Relaxed point defects in MgLa3Al8 (P-4m2)

Each is one defect in a periodic cell, named by the atoms that it adds and removes. Nearby atoms may have rearranged, and its site needn't be the most stable one. Unless it was free, the lattice is the bulk crystal's, which may come from another functional.

One La vacancy (Al32La11Mg4), relaxed in r2SCAN:
47
Lattice="-5.699 -5.699 8.0132 -5.699 5.699 8.0132 -22.796 0 16.0263" pbc="T T T"
La -8.468 0.001 6.126
Al -8.571 -1.43 9.004
Al -8.52 1.445 9.005
Al -8.52 4.254 9.005
Al -12.843 -0.006 10.983
Al -9.953 -0.006 10.983
Al -15.673 0.049 11.06
La -8.56 2.849 12.001
Al -11.398 -4.239 12.902
Al -11.398 -1.46 12.902
Al -11.398 1.428 12.992
Al -11.398 4.271 12.992
Al -17.097 -1.358 13.143
La -20.027 -0.001 14.139
La -14.167 -0.001 14.139
Al -12.847 -2.849 14.923
Al -15.627 -2.849 14.984
Al -15.65 2.849 14.988
Al -12.843 2.849 15.025
Mg -17.097 0.054 15.933
Mg -22.796 0.7 16.553
Al -19.975 -1.445 17.018
Al -19.924 1.43 17.017
Al -14.27 1.43 17.017
Al -19.924 4.269 17.017
La -17.097 -2.849 17.875
La -17.097 2.849 17.884
Al -18.542 0.006 18.996
Al -15.652 0.006 18.996
Al -24.22 -0.049 19.073
Al -21.372 -0.049 19.073
La -25.487 2.849 19.942
La -20.105 2.849 19.942
La -19.935 -2.849 20.014
Al -22.796 -4.244 21.035
Al -22.796 -1.455 21.035
Al -22.796 1.358 21.156
La -25.726 0.001 22.152
Al -27.046 2.849 22.936
Al -27.05 -2.849 23.038
Al -24.243 -2.849 23.001
Al -24.266 2.849 22.997
Mg -22.796 -0.054 23.946
Mg -28.495 -0.7 24.566
Al -25.674 1.445 25.031
La -28.495 2.849 25.824
Al -29.919 0.049 27.086

One Mg vacancy (Al32La12Mg3), relaxed in r2SCAN:
47
Lattice="-5.699 -5.699 8.0132 -5.699 5.699 8.0132 -22.796 0 16.0263" pbc="T T T"
Al -4.286 0 3.023
La -8.549 0 6.133
Mg -11.398 0 8.013
Al -8.577 -4.256 9.044
Al -8.529 -1.449 9.038
Al -8.529 1.449 9.038
Al -8.577 4.256 9.044
Al -12.837 0 11.005
Al -9.959 0 11.005
La -14.257 -2.84 12.02
La -14.257 2.84 12.02
Al -11.398 -4.286 13.003
Al -11.398 -1.456 12.975
Al -17.097 -1.415 13.024
Al -17.097 1.415 13.024
Al -11.398 1.456 12.975
Al -11.398 4.286 13.003
La -20.052 0 14.187
La -14.142 0 14.187
Al -12.841 -2.878 14.995
Al -15.648 -2.83 15.001
Al -15.648 2.83 15.001
Al -12.841 2.878 14.995
Mg -17.097 0 15.964
Al -19.966 -4.25 17.051
Al -19.918 -1.443 17.057
Al -19.918 1.443 17.057
Al -19.966 4.25 17.051
La -17.097 -2.85 17.906
La -17.097 2.85 17.906
Al -18.51 0 19.049
Al -24.252 0 19.077
Al -21.34 0 19.077
La -25.636 -2.859 20.033
La -25.636 2.859 20.033
Al -22.796 -1.439 21.047
Al -22.796 1.439 21.047
La -25.645 0 22.159
Al -24.245 -2.869 23.015
Al -27.052 -2.821 23.008
Al -27.052 2.821 23.008
Al -24.245 2.869 23.015
Mg -28.495 0 24.101
La -28.495 -2.955 25.879
La -28.495 2.955 25.879
Al -29.91 0 27.042
Al -27.08 0 27.042

One Al vacancy (Al31La12Mg4), relaxed in r2SCAN:
47
Lattice="-5.699 -5.699 8.0132 -5.699 5.699 8.0132 -22.796 0 16.0263" pbc="T T T"
Al -5.691 1.418 5.012
La -8.562 0.07 6.129
Al -7.077 2.849 7.058
Mg -5.709 0.054 8.025
Mg -5.709 5.645 8.025
Al -8.551 -4.261 9.015
Al -8.551 -1.438 9.015
Al -8.448 1.451 9.033
Al -8.448 4.248 9.033
Al -15.668 -0.007 11.034
Al -12.815 0.017 11.003
Al -9.967 0.005 11.01
Al -9.967 5.694 11.01
La -8.597 -2.849 11.989
La -14.235 2.849 12.02
La -8.556 2.849 12.015
Al -11.39 -1.418 13.025
Al -17.088 1.419 13.04
Al -11.416 1.437 13.003
Al -11.416 4.262 13.003
La -14.261 -0.07 14.142
La -19.942 0.006 14.155
Al -15.645 2.849 15.007
Al -12.851 2.849 14.98
Mg -17.119 0.151 16.028
Mg -17.119 5.548 16.028
Al -19.96 -4.257 17.049
Al -19.96 -1.442 17.049
Al -19.934 1.443 17.06
Al -19.934 4.256 17.06
La -17.032 -2.849 17.751
La -22.748 -2.849 18.003
La -17.095 2.849 17.962
Al -24.218 0.009 19.04
Al -21.367 0.007 19.047
Al -18.514 -0.017 19.016
La -19.924 2.849 20.008
Al -22.857 1.449 21.046
Al -22.857 4.25 21.046
Al -22.787 -1.419 21.053
La -25.641 -0.006 22.168
Al -27.074 -2.849 23.023
Al -24.243 -2.849 23.035
Al -27.078 2.849 23.041
Al -24.35 2.849 22.963
La -28.482 -2.849 25.929
Al -29.917 -0.009 27.053
